Relaxed structures: amorphous Sb35As20Ge10Se35

A learned potential made each cell by melting and quenching, and DFT then relaxed it at 0 K.

A cell of the glass, with its volume free (As20Ge10Sb34Se34), relaxed in r2SCAN+rVV10:
98
Lattice="14.1597 0 0 0 14.1597 0 0 0 14.1597" pbc="T T T"
Sb 13.751 5.569 -0.001
Se 10.319 6.833 0.156
Sb 4.727 11.77 0.226
Sb 9.126 0.96 0.337
Se 1.783 9.422 0.284
Se 2.052 5.523 0.829
As 5.182 0.169 0.982
Se 13.432 13.095 1.203
Sb 4.961 3.824 1.274
As 3.351 1.674 1.364
Sb 10.661 9.737 1.711
Se 11.181 3.685 1.765
Sb 7.996 6.453 1.845
Sb 13.654 2.825 1.95
Se 8.146 9.056 1.966
As 7.282 0.631 2.33
Sb 3.214 8.318 2.338
Ge 0.241 10.929 2.378
Se 9.842 12.083 2.679
Se 2.247 12.356 2.79
Se 6.836 2.916 2.854
Sb 4.43 10.887 2.947
Ge 1.224 4.719 2.988
As 12.803 7.094 2.987
Ge 11.937 13.178 3.006
Ge 11.396 5.172 3.578
As 2.71 1.359 3.808
Se 5.873 7.076 3.818
As 11.006 1.054 3.991
As 3.227 3.744 4.077
As 11.541 8.87 4.105
As 9.112 5.737 4.236
As 13.267 1.888 4.408
Se 1.703 8.905 4.38
Sb 6.828 9.354 4.606
Se 13.262 12.068 4.714
Sb 0.474 6.585 4.854
As 4.694 0.511 4.969
As 9.539 7.905 5.233
As 12.755 4.108 5.337
Se 7.445 12.376 5.587
Sb 10.953 11.41 5.857
Sb 3.351 12.523 5.953
Sb 6.092 5.317 6.332
Sb 8.172 0.638 6.367
As 2.392 3.839 6.36
Sb 11.008 0.115 6.519
Sb 1.23 0.289 6.766
Sb 10.64 3.829 6.863
Se 3.603 5.83 6.932
As 5.444 9.253 6.956
Sb 3.783 1.711 7.274
Se 12.789 7.86 7.387
As 7.074 7.51 7.572
Sb 10.437 6.84 7.713
Sb 6.82 11.392 7.944
Se 1.232 10.515 8.097
Sb 12.149 10.364 8.318
Se 4.621 12.783 8.253
Se 7.376 4.285 8.511
Se 12.221 2.821 8.767
Se 9.638 9.701 8.833
Se 7.996 0.501 8.95
Sb 2.813 8.483 8.972
Sb 6.084 2.263 9.382
Se 0.717 0.179 9.468
Sb 14.013 4.874 9.49
Se 2.716 3.461 9.645
Se 11.355 13.131 9.662
Ge 6.461 7.393 9.964
Sb 2.014 11.989 10.074
Se 4.472 6.18 10.429
Se 11.724 5.99 10.46
Ge 9.473 11.715 10.472
Sb 10.472 3.688 10.637
As 6.17 9.786 10.615
Se 0.998 7.467 10.699
Ge 2.263 1.557 10.855
As 3.798 9.801 11.186
Se 8.113 6.243 11.275
Sb 13.196 9.241 11.343
Se 4.042 14.155 11.413
Ge 13.984 3.913 12.023
As 0.393 11.421 12.126
Sb 12.462 13.092 12.063
Sb 9.538 8.186 12.24
Se 11.961 2.642 12.432
Sb 7.901 13.591 12.379
Sb 3.505 7.51 12.549
Sb 6.087 3.517 12.646
Se 10.854 11.08 12.57
Ge 7.196 9.514 12.837
Ge 5.743 0.915 12.855
Se 1.264 2.165 12.886
Se 8.538 3.311 13.508
Se 5.62 8.098 14.037
Sb 13.476 8.48 14.157
As 7.39 11.624 14.153

A cell of the glass, with its volume free (As20Ge10Sb36Se36), relaxed in r2SCAN+rVV10:
102
Lattice="14.5149 0 0 0 14.5149 0 0 0 14.5149" pbc="T T T"
As 8.003 4.983 0.093
Sb 11.82 9.551 0.413
Sb 13.859 7.205 0.567
As 13.5 1.379 0.735
Sb 3.88 4.562 0.732
Ge 5.322 2.287 0.832
Se 0.993 10.475 0.782
Se 10.272 13.976 0.921
As 7.824 2.734 1.07
Se 12.315 5.264 1.194
Sb 14.258 12.917 1.163
Sb 10.941 1.932 1.394
Sb 6.11 6.358 1.392
Sb 9.876 6.413 1.493
Sb 5.314 13.171 1.539
Sb 0.717 2.963 2.026
Se 8.346 10.918 2.31
Se 1.771 13.793 2.574
Se 4.792 0.957 2.783
Se 3.237 7.931 2.895
Se 13.887 8.318 2.948
Sb 7.978 13.368 2.956
Sb 10.507 9.804 3.242
Se 4.789 11.394 3.406
As 7.42 2.946 3.515
As 0.601 0.993 3.825
As 13.559 4.247 3.821
As 6.822 5.361 3.765
Sb 2.438 10.284 3.751
Se 11.255 1.454 3.941
As 3.42 4.172 3.867
Sb 12.39 11.832 4.15
Se 10.609 5.274 4.434
Ge 2.401 6.387 4.523
Ge 14.414 6.496 4.454
Ge 9.661 3.116 4.552
Se 6.397 8.918 4.639
Sb 8.497 7.332 4.68
Ge 2.127 2.471 5.144
Sb 6.276 13.431 5.59
Sb 5.172 4.764 5.834
Sb 10.335 13.056 5.84
Sb 12.354 7.689 5.867
Se 0.256 3.748 5.983
Sb 3.394 13.439 6.183
Se 3.047 10.187 6.341
As 12.845 10.266 6.317
Sb 5.915 1.723 6.389
As 3.497 6.652 6.682
Sb 10.178 10.297 6.683
Se 0.3 13.206 6.657
Se 9.325 2.76 6.904
Sb 5.176 8.737 6.88
As 3.272 1.492 7.081
Se 8.151 6.698 7.176
As 13.739 0.723 7.327
Sb 10.264 5.177 7.342
Se 6.796 11.917 7.609
Sb 11.408 14.258 8.27
Se 0.613 7.866 8.419
Sb 12.566 7.566 8.844
Ge 0.319 12.012 8.787
Sb 4.456 12.57 8.786
As 6.765 1.606 8.892
Se 13.445 4.126 9.281
Sb 11.101 10.085 9.405
As 5.919 3.907 9.463
Sb 2.511 5.016 9.491
Sb 0.683 1.415 9.56
Sb 1.755 9.848 9.636
As 4.756 0.565 9.832
Se 4.041 7.079 9.908
Se 9.729 5.308 9.978
Se 1.761 13.535 10.04
Sb 12.567 12.398 10.129
Sb 11.185 3.087 10.334
As 8.713 12.936 10.392
As 3.984 3.316 10.959
Sb 0.168 5.533 11.167
Se 13.222 0.949 11.282
Sb 7.537 4.461 11.546
Se 0.09 9.851 11.641
As 6.502 12.673 11.586
Sb 9.246 10.546 11.726
Se 9.835 14.479 11.805
As 6.171 0.619 11.914
Ge 4.498 6.854 12.213
Se 3.641 11.249 12.395
Se 6.26 8.358 12.745
Se 0.98 3.682 12.844
Se 11.554 3.953 12.762
As 5.065 4.558 12.775
Ge 13.445 2.532 13.083
Ge 1.376 11.263 13.1
Se 11.229 11.406 13.088
Se 0.585 13.472 13.277
Se 4.448 0.771 13.632
Se 2.741 7.626 13.66
Se 7.528 12.054 13.701
Ge 8.382 14.457 13.82
Se 9.995 7.986 13.955
Sb 4.412 9.539 14.231

A cell of the glass, with its volume free (As20Ge10Sb34Se34), relaxed in r2SCAN+rVV10:
98
Lattice="14.2964 0 0 0 14.2964 0 0 0 14.2964" pbc="T T T"
Sb 10.385 2.542 0.542
Sb 2.07 5.857 0.489
Ge 5.081 8.458 0.601
Se 13.383 11.308 0.675
Sb 14.124 13.743 1.197
As 10.477 8.122 1.335
Ge 7.66 10.73 1.56
Sb 13.106 2.73 1.689
As 5.194 10.655 1.706
Sb 9.618 14.056 1.714
Sb 1.079 9.961 1.844
As 4.166 6.674 1.995
As 8.168 8.364 2.11
Se 6.447 1.582 2.239
Sb 8.803 4.209 2.347
Ge 4.425 3.119 2.403
As 10.807 6.073 2.747
Se 2.459 1.793 2.987
Sb 11.468 9.985 3.03
Sb 12.166 0.308 3.098
As 1.711 12.165 3.207
As 8.474 12.208 3.334
Se 13.712 8.743 3.515
Sb 6.196 13.66 3.54
As 3.1 8.286 3.576
Sb 12.579 4.273 4.011
As 0.727 5.347 3.972
As 5.131 9.665 3.99
Se 9.734 2.647 4.225
Se 4.134 4.849 4.787
Ge 9.93 6.813 4.95
Sb 1.903 3.211 5.145
Sb 3.713 11.703 5.067
Se 7.553 6.335 5.22
Se 10.254 9.145 5.193
Sb 0.038 11.856 5.222
Se 7.153 0.213 5.857
Sb 5.847 3.254 6.134
Sb 3.372 7.235 6.056
Sb 9.711 13.917 6.088
Se 1.129 14.048 6.123
Se 13.342 2.8 6.281
Ge 9.113 3.575 6.438
Sb 0.586 6.566 6.37
Sb 1.932 9.964 6.525
Se 10.97 5.507 6.643
Se 3.991 1.603 6.979
Sb 13.159 0.45 7.297
Se 9.44 11.77 7.548
Ge 7.422 6.341 7.633
Se 5.416 11.785 7.744
Se 10.033 1.566 7.765
Se 6.65 8.562 8.009
Se 1.542 4.822 8.134
Se 5.834 4.685 8.29
Sb 5.633 0.03 8.422
As 10.294 8.305 8.691
Sb 3.489 10.44 8.965
Sb 13.574 3.979 9.114
As 9.377 6.024 9.108
Sb 1.556 12.558 9.409
Se 13.976 1.427 9.603
As 12.499 7.54 9.595
Se 13.082 9.885 9.652
Ge 9.48 11.987 9.925
As 3.633 13.965 10.231
Se 11.61 12.919 10.423
Sb 2.969 2.26 10.521
Se 1.615 8.005 10.483
Sb 7.015 8.816 10.584
As 9.561 9.608 10.708
As 7.733 13.628 10.702
Se 4.09 5.603 10.924
Se 7.99 6.458 11.073
Sb 9.284 1.478 11.261
Se 5.45 2.194 11.341
Ge 0.294 9.73 11.49
Se 0.399 4.42 11.571
Sb 4.787 11.956 11.652
As 0.696 12.11 11.92
Sb 11.604 7.432 12.164
Ge 2.764 6.965 12.34
Ge 10.946 14.002 12.474
Se 10.659 4.026 12.715
Sb 5.619 4.388 12.662
Se 3.958 8.969 12.896
Se 13.053 0.535 13.249
Sb 1.774 1.937 13.161
Sb 6.732 13.451 13.21
Se 7.905 2.068 13.341
Sb 12.902 5.118 13.305
Se 13.619 8.588 13.335
As 8.266 11.245 13.517
Sb 2.753 12.007 13.658
As 10.401 12.27 14.161
Se 3.388 0.16 14.278
As 3.502 3.67 14.265
Se 7.252 7.636 14.28

A cell of the glass, with its volume free (As20Ge10Sb36Se36), relaxed in r2SCAN+rVV10:
102
Lattice="14.406 0 0 0 14.406 0 0 0 14.406" pbc="T T T"
Sb 11.891 4.801 0.374
Se 9.542 1.761 0.514
Sb 9.618 7.278 0.799
Ge 4.178 7.829 1.159
As 10.854 9.583 1.333
Se 5.897 9.469 1.403
Se 2.831 2.754 1.468
Se 5.231 5.698 1.498
As 12.887 0.646 1.682
Se 7.832 12.479 1.833
As 11.493 13.013 1.758
Se 3.012 12.175 1.88
As 13.115 8.684 1.951
Sb 11.19 2.663 2.361
As 12.759 6.345 2.436
Sb 0.468 12.039 2.457
Sb 5.586 14.227 2.535
Se 2.478 8.371 2.66
Se 7.102 1.906 2.93
Ge 0.798 5.618 2.958
Se 0.197 0.124 3.228
Sb 3.611 4.597 3.193
Se 8.738 6.676 3.222
As 9.555 13.573 3.241
Se 0.002 3.431 3.841
Sb 3.851 10.89 4.002
Ge 10.955 6.485 4.124
Se 3.724 1.133 4.543
Sb 9.993 11.188 4.542
Sb 13.752 9.078 4.575
Se 5.904 12.625 4.564
Sb 5.552 2.995 4.713
As 0.99 6.925 5.145
Sb 6.761 8.541 5.113
Se 10.79 4.437 5.298
Se 1.928 12.156 5.329
Se 4.935 6.654 5.397
Ge 13.144 4.074 5.716
Se 11.552 8.22 5.652
Se 12.13 12.139 5.731
Se 10.013 1.141 5.762
Ge 3.212 8.318 6.3
As 8.446 12.187 6.559
Sb 4.418 14.239 6.78
As 13.944 6.021 6.947
Se 8.344 7.591 6.928
Se 5.522 10.116 6.887
Ge 10.487 13.503 6.856
Se 13.14 2.037 6.963
Sb 3.081 3.846 6.98
Se 6.842 0.742 7.075
Se 0.357 9.381 7.628
Sb 2.097 11.275 7.797
Ge 10.528 2.121 8.039
Se 8.655 3.847 8.167
Ge 6.411 2.854 8.263
Se 3.181 1.658 8.365
Sb 4.963 5.607 8.374
As 1.138 4.942 8.473
Se 3.162 7.492 8.614
Sb 7.052 9.008 8.729
As 8.701 11.152 8.778
Sb 0.17 13.234 8.772
Sb 11.273 9.589 8.985
Se 10.967 14.108 9.131
Sb 14.306 2.666 9.226
Sb 6.474 12.676 9.439
Sb 11.805 6.142 9.536
Sb 14.102 9.368 10.15
Sb 12.334 11.989 10.173
Se 12.123 3.607 10.328
As 8.108 6.18 10.632
As 6.604 2.125 10.841
Sb 14.338 6.613 10.808
Se 4.595 4.757 10.936
As 3.507 13.955 10.967
As 7.889 14.374 11.009
As 1.209 13.024 11.233
Sb 2.3 10.522 11.293
Se 6.134 10.899 11.325
Sb 8.767 3.677 11.365
As 9.972 9.137 11.366
Sb 2.428 3.431 11.61
As 10.274 6.726 11.71
Se 11.908 0.194 12.441
As 3.219 1.171 12.796
Sb 6.567 6.355 12.842
Sb 4.382 12.179 12.798
As 6.63 13.908 13.044
Sb 11.788 10.043 13.17
Se 3.41 7.773 13.276
Sb 5.674 2.061 13.397
Sb 13.555 7.683 13.351
Sb 14.19 0.345 13.644
Se 14.023 3.483 13.822
Sb 1.458 9.436 13.834
Ge 8.463 12.404 13.815
Se 8.034 4.444 13.861
Sb 7.648 8.96 13.905
Ge 10.352 14.023 14.208
Sb 1.921 4.628 14.298
Se 14.209 12.184 14.352

A cell of the glass, with its volume free (As20Ge10Sb34Se34), relaxed in r2SCAN+rVV10:
98
Lattice="14.2542 0 0 0 14.2542 0 0 0 14.2542" pbc="T T T"
Sb 14.132 12.564 0.149
Se 2.895 0.129 0.226
As 6.192 8.433 0.424
Sb 5.528 11.065 0.369
Se 4.556 3.28 0.843
Ge 7.178 5.218 0.848
Se 8.663 12.215 0.863
Se 12.877 4.363 1.019
Sb 8.756 8.682 1.12
As 8.116 2.859 1.343
Sb 0.634 0.811 1.397
Sb 5.981 1.207 1.531
Se 9.242 6.187 1.802
Sb 2.189 10.484 1.876
Sb 1.01 4.543 2.036
Sb 12.823 7.882 2.009
As 12.048 11.85 2.039
As 2.613 7.852 2.051
Se 11.016 0.663 2.593
Se 4.569 11.276 2.796
Ge 6.285 5.558 3.22
Sb 9.785 12.715 3.17
As 0.689 6.906 3.303
Ge 9.381 2.208 3.421
As 13.21 10.196 3.368
Se 3.919 5.055 3.772
As 6.343 7.989 3.848
As 1.646 13.422 4.102
Sb 3.759 7.593 4.421
Se 9.949 8.492 4.434
Se 13.257 3.202 4.472
Se 7.946 0.769 4.743
Sb 5.915 2.404 5.039
Sb 10.766 3.922 5.009
As 13.561 13.584 4.984
Se 7.436 4.492 5.091
As 1.665 11.109 5.067
Ge 11.674 9.933 5.288
Se 2.345 2.379 5.847
Se 4.939 13.396 6.039
Se 8.026 11.28 6.092
Ge 2.618 0.025 6.167
Se 6.618 7.752 6.245
As 12.217 6.543 6.328
Ge 8.618 8.971 6.332
Sb 4.022 10.891 6.421
Sb 10.462 12.174 6.359
Sb 0.535 5.812 6.459
Sb 13.403 1.673 6.592
As 14.175 11.853 6.697
Se 10.803 2.116 6.885
Se 1.155 8.265 7.193
Se 3.955 5.597 7.358
Sb 12.86 8.858 7.49
As 5.704 2.388 7.808
Sb 3.209 3.244 8.243
Se 9.682 8.562 8.368
Sb 1.448 13.225 8.399
Se 14.176 4.479 8.734
Sb 11.701 5.366 8.711
Sb 5.178 14.215 8.731
Se 7.842 5.515 8.811
Se 3.089 11.246 8.781
Sb 10.659 11.231 9.089
Ge 5.523 5.979 9.152
Se 7.678 13.802 9.212
Sb 7.758 11.164 9.362
Se 11.391 13.964 9.375
Sb 8.098 3.03 9.582
Se 5.262 8.27 9.776
As 12.897 7.26 10.191
Se 14.12 11.368 10.723
As 4.444 4.754 10.928
Se 1.818 7.737 11.083
Ge 12.868 13.361 11.08
Se 0.398 0.754 11.218
Se 11.283 8.6 11.417
Sb 10.376 3.142 11.485
As 5.075 1.416 11.64
Sb 6.569 3.57 12.012
Se 9.399 5.449 12.047
As 13.134 5.543 11.967
Sb 4.206 7.244 12.003
Se 7.762 11.013 12.047
Sb 1.732 12.791 12.15
As 1.607 3.609 12.533
Sb 7.839 8.429 12.549
Ge 0.667 6.863 12.98
Sb 6.687 14.21 13.169
Ge 3.434 2.155 13.328
Sb 11.233 6.792 13.34
As 11.921 13.546 13.32
Sb 13.646 2.397 13.536
Sb 9.235 1.401 13.616
Se 3.163 10.337 13.647
Sb 10.82 11.157 13.946
As 2.302 5.414 14.086
Se 14.172 8.837 14.217

A cell of the glass, with its volume free (As20Ge10Sb36Se36), relaxed in r2SCAN+rVV10:
102
Lattice="14.2949 0 0 0 14.2949 0 0 0 14.2949" pbc="T T T"
Sb 1.998 10.413 0.15
Sb 11.641 4.965 0.414
Se 13.932 3.061 0.734
Se 10.326 12.855 0.66
Se 5.892 6.044 0.838
Se 9.673 6.892 0.756
As 9.861 2.364 0.983
Sb 2.259 1.556 1.114
Se 12.538 10.42 1.074
Sb 12.21 1.131 1.415
Sb 9.421 10.664 1.658
Sb 8.416 0.281 1.945
Se 1.999 6.043 1.937
Se 4.167 14.016 1.865
Ge 7.938 5.984 2.145
Sb 14.068 8.507 2.115
Se 6.972 11.536 2.239
Se 0.271 13.623 2.201
As 6.582 2.33 2.481
Ge 4.238 6.608 2.452
Sb 2.242 12.003 2.787
Se 4.357 8.932 3.022
Ge 12.787 11.891 3.126
As 8.408 3.823 3.279
Se 2.806 2.797 3.442
Se 11.965 5.086 3.439
Sb 11.648 7.667 3.554
Se 7.923 7.63 3.881
Sb 0.236 4.216 3.974
Sb 4.715 1.172 4.107
Se 0.27 10.425 4.174
As 10.147 10.821 4.276
Se 4.543 5.406 4.481
Sb 9.968 13.492 4.609
Sb 7.431 10.809 4.716
Se 13.35 2.145 5.077
Se 1.429 13.749 5.224
Ge 6.456 6.497 5.44
Se 4.158 11.262 5.425
Sb 3.464 8.745 5.464
Se 7.617 13.194 5.724
Sb 8.098 4.419 5.942
Sb 13.182 7.601 5.956
Sb 10.787 2.619 6.421
Se 6.616 2.464 6.544
Sb 1.431 5.233 6.566
As 2.785 2.937 6.749
Ge 2.664 12.514 6.816
Se 11.365 14.218 6.849
Se 5.595 8.146 6.92
Sb 0.692 1.295 6.989
As 11.988 5.342 6.953
As 11.812 9.49 7.187
As 9.696 8.267 7.427
Se 4.313 13.996 7.671
As 13.806 4.243 8.16
Se 1.128 11.433 8.229
Sb 8.518 0.705 8.589
Ge 10.607 6.367 8.692
Se 0.834 7.821 8.96
As 10.344 2.685 9.079
As 8.594 9.664 9.149
Sb 5.728 3.835 9.169
As 8.851 4.663 9.186
As 13.044 9.105 9.349
As 4.549 10.498 9.296
Sb 2.918 3.179 9.425
Sb 12.127 12.965 9.37
Sb 2.949 0.294 9.816
Se 13.434 0.842 9.837
As 7.225 7.681 9.797
Sb 6.46 12.287 9.858
Sb 14.186 5.787 10.333
As 6.902 1.786 10.511
Se 9.816 13.453 10.463
Sb 3.621 6.68 10.645
As 11.942 7.244 10.573
Sb 2.473 11.509 10.599
Ge 5.279 8.777 10.812
As 5.267 0.065 11.225
Se 5.562 5.176 11.535
Sb 9.862 9.485 11.51
Ge 8.936 5.14 11.686
Se 13.053 11.486 11.701
Sb 0.663 9.556 11.892
Se 11.243 4.408 12.072
As 8.156 7.486 12.091
Sb 14.092 1.882 12.245
Sb 7.752 11.394 12.357
Se 1.68 0.084 12.819
Sb 9.029 1.614 12.755
Se 2.72 7.465 12.953
Se 12.221 0.379 13.192
Se 4.097 11.516 13.322
Sb 5.811 9.473 13.353
As 7.926 3.874 13.631
Se 3.655 3.151 13.79
Ge 1.292 5.55 13.822
Sb 14.222 12.565 13.845
Sb 6.785 14.282 13.85
Se 13.388 6.943 14.072
Ge 5.898 2.513 14.277
